Relaxed structures from a DFT study of Fe on Al's site at the threading edge (a-type) dislocation in AlN (P63mc)

They can include metastable forms and reference structures, such as a clean host or a free molecule. Learned potentials proposed many of the starting structures, and made any amorphous part.

The defect in the dipole's cell (Al339FeN340, charge -1, net moment 4 μB), relaxed in r2SCAN:
680
Lattice="26.4386 0 -0.0002 1.6211 26.9622 -0.0001 0 0 9.9566" pbc="T T T"
Fe 20.967 19.322 0.039
Al 19.99 21.911 0.055
N 8.997 9.065 1.825
N 22.231 16.2 1.821
N 25.114 16.369 1.849
N 23.605 18.959 1.812
N 22.156 0.146 1.899
N 18.888 0.203 1.902
N 25.458 0.242 1.898
N 2.347 0.415 1.897
N 15.558 0.399 1.9
N 5.668 0.592 1.899
N 12.243 0.588 1.901
N 8.958 0.675 1.901
N 20.549 2.825 1.896
N 23.78 2.823 1.896
N 0.613 2.922 1.897
N 17.301 2.917 1.9
N 3.93 3.093 1.899
N 13.994 3.102 1.901
N 7.29 3.305 1.902
N 10.641 3.315 1.904
N 18.995 5.529 1.895
N 22.173 5.479 1.893
N 25.359 5.511 1.894
N 2.145 5.631 1.899
N 15.789 5.658 1.901
N 5.439 5.848 1.907
N 12.502 5.883 1.91
N 8.982 6.253 1.935
N 20.66 8.193 1.885
N 23.723 8.175 1.883
N 17.621 8.305 1.886
N 26.779 8.258 1.884
N 3.344 8.443 1.882
N 14.639 8.497 1.884
N 6.226 8.732 1.86
N 11.773 8.776 1.86
N 22.203 10.878 1.873
N 25.192 10.918 1.873
N 19.226 10.975 1.877
N 1.702 11.097 1.877
N 16.295 11.18 1.882
N 4.606 11.352 1.874
N 13.391 11.405 1.875
N 7.498 11.614 1.861
N 10.493 11.632 1.861
N 20.74 13.621 1.863
N 23.694 13.567 1.858
N 26.615 13.748 1.869
N 17.843 13.872 1.879
N 3.079 14.004 1.876
N 14.923 14.073 1.878
N 6.003 14.226 1.873
N 8.996 14.311 1.872
N 11.992 14.255 1.874
N 19.391 16.567 1.878
N 1.553 16.662 1.873
N 16.456 16.751 1.878
N 4.49 16.867 1.877
N 13.504 16.91 1.88
N 7.484 16.979 1.878
N 10.503 16.992 1.879
N 26.381 19.307 1.863
N 18.078 19.411 1.873
N 2.888 19.501 1.876
N 5.915 19.625 1.881
N 15.086 19.561 1.884
N 8.98 19.678 1.884
N 12.047 19.656 1.885
N 24.06 21.774 1.901
N 19.987 21.999 1.872
N 27.387 22.035 1.89
N 4.177 22.206 1.889
N 16.852 22.152 1.894
N 7.368 22.31 1.89
N 10.537 22.337 1.891
N 13.694 22.283 1.891
N 22.122 24.412 1.906
N 25.491 24.509 1.9
N 2.399 24.71 1.894
N 18.724 24.678 1.899
N 5.693 24.877 1.894
N 15.428 24.851 1.898
N 8.946 24.973 1.896
N 12.178 24.965 1.897
N 21.05 19.276 2.003
Al 22.236 17.918 2.441
Al 25.072 18.14 2.445
Al 22.655 20.469 2.443
Al 18.426 21.187 2.444
Al 20.347 23.685 2.445
Al 18.912 2.01 2.476
Al 22.16 1.954 2.474
Al 25.431 2.04 2.476
Al 2.302 2.205 2.477
Al 15.612 2.19 2.477
Al 5.639 2.392 2.478
Al 12.287 2.391 2.478
Al 8.966 2.487 2.478
Al 20.573 4.622 2.478
Al 23.77 4.621 2.478
Al 0.556 4.714 2.479
Al 17.367 4.715 2.48
Al 3.828 4.879 2.483
Al 14.105 4.892 2.483
Al 7.183 5.091 2.505
Al 10.746 5.109 2.501
Al 19.105 7.326 2.482
Al 22.186 7.274 2.48
Al 25.276 7.306 2.481
Al 1.909 7.422 2.484
Al 16.057 7.454 2.485
Al 4.914 7.614 2.487
Al 13.075 7.649 2.488
Al 7.752 7.921 2.492
Al 10.264 7.953 2.498
Al 20.689 9.986 2.479
Al 23.708 9.966 2.478
Al 17.701 10.105 2.482
Al 26.716 10.052 2.48
Al 3.236 10.241 2.48
Al 14.765 10.301 2.481
Al 6.139 10.51 2.477
Al 11.867 10.55 2.478
Al 9 10.763 2.476
Al 22.204 12.66 2.471
Al 25.196 12.7 2.473
Al 19.23 12.766 2.477
Al 1.697 12.892 2.476
Al 16.322 12.987 2.478
Al 4.605 13.143 2.477
Al 13.405 13.195 2.479
Al 7.519 13.366 2.481
Al 10.483 13.383 2.481
Al 23.708 15.331 2.458
Al 20.726 15.396 2.464
Al 26.625 15.534 2.469
Al 17.866 15.685 2.473
Al 3.079 15.8 2.475
Al 14.939 15.869 2.478
Al 6.013 16.002 2.48
Al 11.987 16.031 2.481
Al 8.998 16.081 2.481
Al 19.503 18.393 2.479
Al 1.47 18.458 2.471
Al 16.547 18.548 2.473
Al 4.432 18.653 2.476
Al 13.547 18.696 2.478
Al 7.46 18.76 2.478
Al 10.51 18.773 2.479
Al 25.837 21.038 2.451
Al 2.617 21.271 2.465
Al 15.245 21.345 2.47
Al 5.801 21.407 2.472
Al 12.104 21.441 2.475
Al 8.96 21.463 2.475
Al 23.837 23.576 2.461
Al 27.217 23.812 2.467
Al 17.036 23.932 2.465
Al 4.084 23.988 2.471
Al 7.339 24.098 2.474
Al 10.56 24.127 2.475
Al 13.778 24.07 2.473
Al 22.133 26.245 2.468
Al 25.444 26.314 2.471
Al 2.339 26.497 2.473
Al 18.802 26.453 2.47
Al 15.487 26.643 2.474
Al 5.661 26.668 2.474
Al 8.948 26.771 2.475
Al 12.206 26.763 2.475
N 7.719 7.837 4.346
N 10.293 7.855 4.348
N 9.003 10.733 4.334
N 23.725 15.294 4.333
N 20.706 15.353 4.342
N 22.239 17.85 4.303
N 25.084 18.112 4.316
N 18.909 2.035 4.388
N 22.162 1.978 4.387
N 25.435 2.067 4.385
N 2.306 2.235 4.387
N 15.609 2.22 4.389
N 5.645 2.421 4.392
N 12.281 2.418 4.394
N 8.967 2.511 4.393
N 20.575 4.636 4.383
N 23.771 4.635 4.382
N 0.554 4.733 4.383
N 17.369 4.73 4.386
N 3.826 4.901 4.388
N 14.109 4.912 4.391
N 7.204 5.127 4.396
N 10.733 5.138 4.398
N 19.109 7.322 4.374
N 22.186 7.274 4.374
N 25.273 7.305 4.373
N 1.898 7.415 4.372
N 16.071 7.441 4.374
N 4.885 7.59 4.366
N 13.107 7.621 4.368
N 20.685 9.972 4.367
N 23.711 9.955 4.366
N 26.724 10.036 4.367
N 17.693 10.084 4.369
N 3.244 10.22 4.368
N 14.76 10.277 4.37
N 6.145 10.482 4.359
N 11.863 10.519 4.359
N 22.202 12.639 4.356
N 19.212 12.737 4.362
N 25.212 12.676 4.357
N 1.716 12.869 4.364
N 16.306 12.96 4.369
N 4.622 13.12 4.365
N 13.391 13.171 4.367
N 7.529 13.345 4.356
N 10.476 13.361 4.357
N 26.644 15.51 4.353
N 17.847 15.651 4.364
N 3.096 15.777 4.365
N 14.925 15.847 4.369
N 6.024 15.986 4.365
N 11.978 16.015 4.367
N 8.998 16.069 4.365
N 19.481 18.337 4.37
N 1.474 18.437 4.362
N 16.541 18.531 4.37
N 4.435 18.643 4.37
N 13.542 18.686 4.373
N 7.461 18.755 4.372
N 10.508 18.768 4.373
N 22.653 20.549 4.372
N 25.83 21.047 4.381
N 18.395 21.179 4.366
N 2.613 21.279 4.38
N 15.243 21.347 4.38
N 5.799 21.415 4.38
N 12.103 21.447 4.38
N 8.959 21.471 4.379
N 23.836 23.611 4.39
N 20.358 23.756 4.376
N 27.217 23.84 4.383
N 4.085 24.013 4.383
N 17.033 23.959 4.388
N 7.341 24.117 4.383
N 10.56 24.143 4.384
N 13.777 24.088 4.385
N 22.132 26.277 4.392
N 25.448 26.346 4.388
N 2.343 26.53 4.385
N 18.799 26.493 4.387
N 5.665 26.697 4.387
N 15.482 26.672 4.39
N 8.95 26.794 4.388
N 12.204 26.786 4.389
Al 5.427 5.857 4.943
Al 12.519 5.889 4.943
Al 8.991 6.31 4.865
Al 8.999 9.006 4.946
Al 23.568 18.928 4.928
Al 24.038 21.775 4.945
Al 18.885 0.226 4.963
Al 22.156 0.167 4.961
Al 25.458 0.267 4.962
Al 2.347 0.443 4.964
Al 15.558 0.423 4.967
Al 5.67 0.615 4.963
Al 12.245 0.608 4.964
Al 8.96 0.692 4.963
Al 20.549 2.84 4.964
Al 23.781 2.841 4.963
Al 0.612 2.946 4.963
Al 17.301 2.936 4.963
Al 3.929 3.119 4.962
Al 13.997 3.124 4.963
Al 7.292 3.332 4.956
Al 10.642 3.337 4.957
Al 19.001 5.537 4.963
Al 22.174 5.488 4.964
Al 25.355 5.522 4.963
Al 2.135 5.644 4.959
Al 15.801 5.666 4.959
Al 20.66 8.191 4.967
Al 23.722 8.175 4.966
Al 17.625 8.297 4.968
Al 26.776 8.254 4.967
Al 3.338 8.431 4.967
Al 14.648 8.48 4.968
Al 6.23 8.699 4.959
Al 11.77 8.739 4.96
Al 22.202 10.871 4.966
Al 25.198 10.909 4.967
Al 19.219 10.962 4.968
Al 1.711 11.083 4.966
Al 16.288 11.162 4.967
Al 4.618 11.332 4.965
Al 13.382 11.383 4.967
Al 7.511 11.587 4.965
Al 10.485 11.604 4.966
Al 20.73 13.605 4.964
Al 23.7 13.554 4.962
Al 26.626 13.734 4.962
Al 17.832 13.852 4.964
Al 3.093 13.985 4.965
Al 14.913 14.053 4.968
Al 6.017 14.207 4.967
Al 11.982 14.237 4.969
Al 8.998 14.296 4.967
Al 22.231 16.171 4.952
Al 25.112 16.358 4.953
Al 19.387 16.529 4.961
Al 1.557 16.642 4.962
Al 16.457 16.733 4.968
Al 4.496 16.852 4.968
Al 13.501 16.895 4.971
Al 7.487 16.969 4.969
Al 10.503 16.982 4.97
Al 21.081 19.122 4.954
Al 26.345 19.279 4.963
Al 18.102 19.39 4.978
Al 2.871 19.489 4.969
Al 15.099 19.549 4.972
Al 5.909 19.622 4.97
Al 8.98 19.677 4.97
Al 12.052 19.651 4.971
Al 27.369 22.044 4.958
Al 19.881 22.092 5.048
Al 4.169 22.217 4.965
Al 16.859 22.16 4.97
Al 7.366 22.32 4.967
Al 10.54 22.344 4.968
Al 13.704 22.287 4.969
Al 22.122 24.438 4.963
Al 25.484 24.531 4.96
Al 2.393 24.734 4.963
Al 18.723 24.707 4.974
Al 5.692 24.898 4.965
Al 15.432 24.868 4.967
Al 8.948 24.989 4.965
Al 12.182 24.979 4.966
N 6.226 8.732 6.838
N 11.773 8.776 6.838
N 8.997 9.065 6.803
N 7.498 11.614 6.84
N 10.493 11.632 6.84
N 20.74 13.621 6.841
N 23.695 13.568 6.837
N 26.616 13.748 6.847
N 22.234 16.194 6.802
N 25.116 16.37 6.829
N 19.391 16.558 6.849
N 23.621 18.953 6.777
N 21.05 19.23 6.82
N 26.383 19.304 6.844
N 19.98 21.993 6.829
N 22.156 0.145 6.878
N 18.888 0.202 6.879
N 25.458 0.242 6.876
N 2.347 0.415 6.875
N 15.56 0.397 6.88
N 5.668 0.592 6.877
N 12.244 0.588 6.879
N 8.958 0.675 6.88
N 20.548 2.824 6.875
N 23.78 2.822 6.875
N 0.613 2.922 6.875
N 17.301 2.917 6.878
N 3.93 3.093 6.877
N 13.995 3.102 6.88
N 7.29 3.305 6.881
N 10.641 3.315 6.882
N 18.996 5.529 6.874
N 22.173 5.478 6.871
N 25.359 5.51 6.872
N 2.145 5.631 6.877
N 15.789 5.658 6.88
N 5.439 5.848 6.885
N 12.502 5.883 6.888
N 8.982 6.253 6.913
N 20.66 8.193 6.863
N 23.723 8.175 6.862
N 17.621 8.305 6.865
N 26.779 8.258 6.862
N 3.344 8.443 6.86
N 14.639 8.496 6.862
N 22.204 10.879 6.852
N 25.192 10.918 6.852
N 19.226 10.975 6.855
N 1.702 11.097 6.856
N 16.295 11.18 6.86
N 4.606 11.352 6.853
N 13.391 11.405 6.853
N 17.842 13.872 6.857
N 3.079 14.004 6.854
N 14.923 14.072 6.857
N 6.003 14.226 6.851
N 8.996 14.311 6.851
N 11.992 14.255 6.853
N 1.554 16.661 6.851
N 16.457 16.75 6.857
N 4.491 16.867 6.855
N 13.505 16.91 6.858
N 7.485 16.979 6.856
N 10.504 16.992 6.857
N 18.077 19.412 6.851
N 2.89 19.501 6.855
N 5.916 19.625 6.86
N 15.088 19.559 6.86
N 8.981 19.678 6.862
N 12.048 19.655 6.862
N 24.074 21.78 6.854
N 27.39 22.036 6.862
N 4.178 22.206 6.866
N 16.851 22.152 6.863
N 7.369 22.31 6.868
N 10.537 22.337 6.869
N 13.695 22.282 6.869
N 22.123 24.408 6.885
N 25.492 24.51 6.876
N 2.399 24.71 6.872
N 18.727 24.673 6.882
N 5.693 24.877 6.872
N 15.427 24.851 6.875
N 8.946 24.973 6.874
N 12.178 24.965 6.875
Al 23.709 15.332 7.445
Al 20.726 15.397 7.449
Al 26.625 15.534 7.448
Al 22.233 17.925 7.414
Al 25.073 18.139 7.444
Al 19.514 18.394 7.448
Al 22.708 20.472 7.419
Al 25.846 21.041 7.43
Al 18.413 21.182 7.437
Al 2.619 21.272 7.443
Al 5.801 21.407 7.45
Al 23.845 23.574 7.442
Al 27.219 23.811 7.444
Al 17.033 23.93 7.448
Al 4.084 23.988 7.449
Al 22.132 26.242 7.45
Al 25.445 26.314 7.449
Al 18.912 2.008 7.455
Al 22.159 1.954 7.454
Al 25.432 2.04 7.454
Al 2.302 2.205 7.455
Al 15.614 2.189 7.457
Al 5.639 2.392 7.456
Al 12.287 2.391 7.457
Al 8.967 2.487 7.456
Al 20.573 4.622 7.457
Al 23.77 4.621 7.456
Al 0.556 4.714 7.458
Al 17.367 4.715 7.458
Al 3.828 4.879 7.461
Al 14.106 4.891 7.462
Al 7.184 5.091 7.483
Al 10.746 5.109 7.479
Al 19.105 7.326 7.461
Al 22.186 7.274 7.459
Al 25.276 7.306 7.459
Al 1.909 7.422 7.463
Al 16.057 7.453 7.464
Al 4.914 7.614 7.466
Al 13.075 7.648 7.466
Al 7.752 7.921 7.471
Al 10.264 7.952 7.476
Al 20.689 9.987 7.457
Al 23.708 9.966 7.456
Al 17.701 10.105 7.46
Al 26.716 10.052 7.458
Al 3.236 10.241 7.458
Al 14.765 10.301 7.459
Al 6.139 10.51 7.455
Al 11.867 10.55 7.457
Al 9.001 10.763 7.455
Al 22.204 12.661 7.45
Al 25.197 12.7 7.452
Al 19.23 12.766 7.455
Al 1.697 12.892 7.454
Al 16.322 12.987 7.456
Al 4.605 13.143 7.455
Al 13.405 13.195 7.457
Al 7.519 13.366 7.459
Al 10.483 13.383 7.46
Al 17.868 15.684 7.456
Al 3.079 15.799 7.454
Al 14.939 15.869 7.457
Al 6.014 16.001 7.458
Al 11.987 16.031 7.459
Al 8.998 16.081 7.459
Al 1.472 18.457 7.452
Al 16.549 18.547 7.458
Al 4.433 18.653 7.455
Al 13.548 18.696 7.457
Al 7.461 18.76 7.456
Al 10.51 18.773 7.457
Al 15.244 21.344 7.451
Al 12.104 21.441 7.454
Al 8.96 21.463 7.453
Al 20.357 23.671 7.452
Al 7.339 24.098 7.452
Al 10.56 24.126 7.453
Al 13.778 24.07 7.452
Al 18.804 26.449 7.457
Al 2.339 26.497 7.451
Al 15.487 26.642 7.454
Al 5.661 26.668 7.452
Al 8.948 26.771 7.453
Al 12.206 26.763 7.454
N 22.205 17.88 9.249
N 1.898 7.416 9.35
N 4.885 7.591 9.344
N 13.108 7.619 9.346
N 7.719 7.837 9.325
N 10.292 7.854 9.326
N 20.686 9.972 9.345
N 23.71 9.955 9.344
N 26.723 10.037 9.345
N 17.693 10.083 9.348
N 3.244 10.221 9.346
N 14.76 10.275 9.349
N 6.144 10.482 9.337
N 11.863 10.518 9.337
N 9.002 10.733 9.312
N 22.201 12.639 9.334
N 19.212 12.736 9.341
N 25.209 12.68 9.336
N 1.714 12.87 9.342
N 16.304 12.957 9.348
N 4.621 13.12 9.343
N 13.39 13.17 9.345
N 7.528 13.345 9.334
N 10.476 13.361 9.335
N 23.714 15.303 9.317
N 20.701 15.354 9.324
N 26.638 15.514 9.332
N 17.843 15.643 9.347
N 3.093 15.778 9.344
N 14.922 15.845 9.348
N 6.023 15.986 9.343
N 11.976 16.015 9.345
N 8.997 16.069 9.343
N 25.063 18.123 9.312
N 19.422 18.306 9.318
N 1.469 18.439 9.341
N 4.434 18.643 9.348
N 22.788 20.592 9.303
N 18.352 21.181 9.344
N 18.908 2.03 9.367
N 22.161 1.975 9.365
N 25.436 2.068 9.364
N 2.306 2.236 9.365
N 15.612 2.212 9.368
N 5.645 2.422 9.37
N 12.282 2.418 9.372
N 8.967 2.511 9.372
N 20.574 4.634 9.361
N 23.771 4.635 9.36
N 0.554 4.733 9.361
N 17.369 4.728 9.364
N 3.826 4.902 9.366
N 14.11 4.909 9.369
N 7.204 5.127 9.374
N 10.734 5.138 9.376
N 19.109 7.321 9.353
N 22.186 7.273 9.352
N 25.273 7.306 9.351
N 16.071 7.44 9.352
N 16.519 18.529 9.351
N 13.534 18.687 9.352
N 7.46 18.755 9.35
N 10.505 18.768 9.351
N 25.865 21.062 9.359
N 2.621 21.281 9.358
N 15.233 21.35 9.36
N 5.801 21.416 9.358
N 12.1 21.447 9.358
N 8.959 21.471 9.358
N 23.857 23.619 9.371
N 20.377 23.682 9.368
N 27.224 23.845 9.362
N 4.087 24.014 9.362
N 17.027 23.956 9.366
N 7.341 24.118 9.362
N 10.559 24.143 9.362
N 13.775 24.089 9.364
N 22.13 26.266 9.371
N 25.451 26.35 9.366
N 2.345 26.532 9.364
N 18.807 26.466 9.37
N 5.666 26.698 9.365
N 15.482 26.671 9.368
N 8.95 26.795 9.366
N 12.203 26.786 9.367
Al 8.991 6.31 9.843
Al 18.885 0.217 9.942
Al 22.155 0.162 9.938
Al 25.459 0.269 9.94
Al 2.348 0.444 9.942
Al 15.565 0.41 9.944
Al 5.67 0.616 9.941
Al 12.246 0.607 9.942
Al 8.96 0.693 9.941
Al 20.547 2.838 9.942
Al 23.78 2.84 9.941
Al 0.613 2.946 9.941
Al 17.302 2.933 9.942
Al 3.929 3.119 9.94
Al 13.999 3.12 9.941
Al 7.292 3.332 9.934
Al 10.643 3.337 9.935
Al 19.001 5.536 9.942
Al 22.174 5.487 9.942
Al 25.355 5.522 9.941
Al 2.135 5.644 9.937
Al 15.801 5.665 9.938
Al 5.428 5.857 9.922
Al 12.52 5.888 9.921
Al 20.66 8.191 9.945
Al 23.722 8.175 9.944
Al 17.625 8.297 9.946
Al 26.775 8.255 9.945
Al 3.338 8.431 9.946
Al 14.648 8.479 9.946
Al 6.23 8.7 9.937
Al 11.77 8.738 9.938
Al 8.999 9.006 9.925
Al 22.202 10.872 9.944
Al 25.196 10.911 9.944
Al 19.219 10.962 9.946
Al 1.71 11.084 9.945
Al 16.288 11.16 9.945
Al 4.618 11.332 9.944
Al 13.382 11.382 9.945
Al 7.511 11.587 9.943
Al 10.485 11.604 9.944
Al 20.73 13.608 9.942
Al 23.695 13.561 9.94
Al 26.623 13.737 9.941
Al 17.831 13.85 9.942
Al 3.092 13.985 9.943
Al 14.913 14.053 9.946
Al 6.016 14.207 9.946
Al 11.982 14.237 9.947
Al 8.998 14.296 9.945
Al 22.217 16.21 9.917
Al 25.103 16.367 9.93
Al 19.384 16.538 9.935
Al 1.553 16.644 9.94
Al 16.455 16.733 9.944
Al 4.494 16.852 9.946
Al 13.5 16.896 9.948
Al 7.486 16.969 9.947
Al 10.502 16.982 9.948
Al 23.511 18.948 9.9
Al 26.335 19.286 9.938
Al 18.088 19.392 9.943
Al 2.868 19.49 9.947
Al 5.908 19.622 9.948
Al 8.978 19.677 9.948
Al 12.048 19.652 9.949
Al 24.085 21.783 9.93
Al 27.385 22.049 9.94
Al 4.173 22.218 9.944
Al 7.367 22.32 9.945
Al 10.539 22.345 9.946
Al 13.7 22.289 9.947
Al 22.123 24.417 9.938
Al 25.491 24.537 9.938
Al 2.396 24.737 9.941
Al 18.743 24.656 9.948
Al 5.693 24.899 9.943
Al 15.434 24.866 9.945
Al 8.948 24.989 9.944
Al 12.182 24.979 9.944
Al 15.089 19.553 9.95
Al 16.859 22.16 9.952
